Relaxed crystal structures

Ta2Tc (I4/mmm), relaxed in r2SCAN+rVV10:
{"group": "I4/mmm", "cell": {"a": 3.176, "c": 9.806}, "sites": [["Ta", "4e", 0, 0, 0.3405], ["Tc", "2a", 0, 0, 0]]}

La3Ga4 (Immm), relaxed in r2SCAN+rVV10:
{"group": "Immm", "cell": {"a": 4.238, "b": 4.513, "c": 18.995}, "sites": [["La", "2a", 0, 0, 0], ["La", "4j", 0.5, 0, 0.1842], ["Ga", "4i", 0, 0, 0.435], ["Ga", "4j", 0.5, 0, 0.3611]]}

La (Im-3m), relaxed in r2SCAN+rVV10:
{"group": "Im-3m", "cell": {"a": 4.214}, "sites": [["La", "2a", 0, 0, 0]]}

VB (Pnma), relaxed in r2SCAN+rVV10:
{"group": "Pnma", "cell": {"a": 5.641, "b": 2.964, "c": 4.288}, "sites": [["V", "4c", 0.1728, 0.25, 0.1199], ["B", "4c", 0.0343, 0.25, 0.6084]]}

CrNi8 (I4/mmm), relaxed in r2SCAN+rVV10:
{"group": "I4/mmm", "cell": {"a": 7.412, "c": 3.474}, "sites": [["Cr", "2a", 0, 0, 0], ["Ni", "8h", 0.3326, 0.3326, 0], ["Ni", "8i", 0.3347, 0, 0]]}
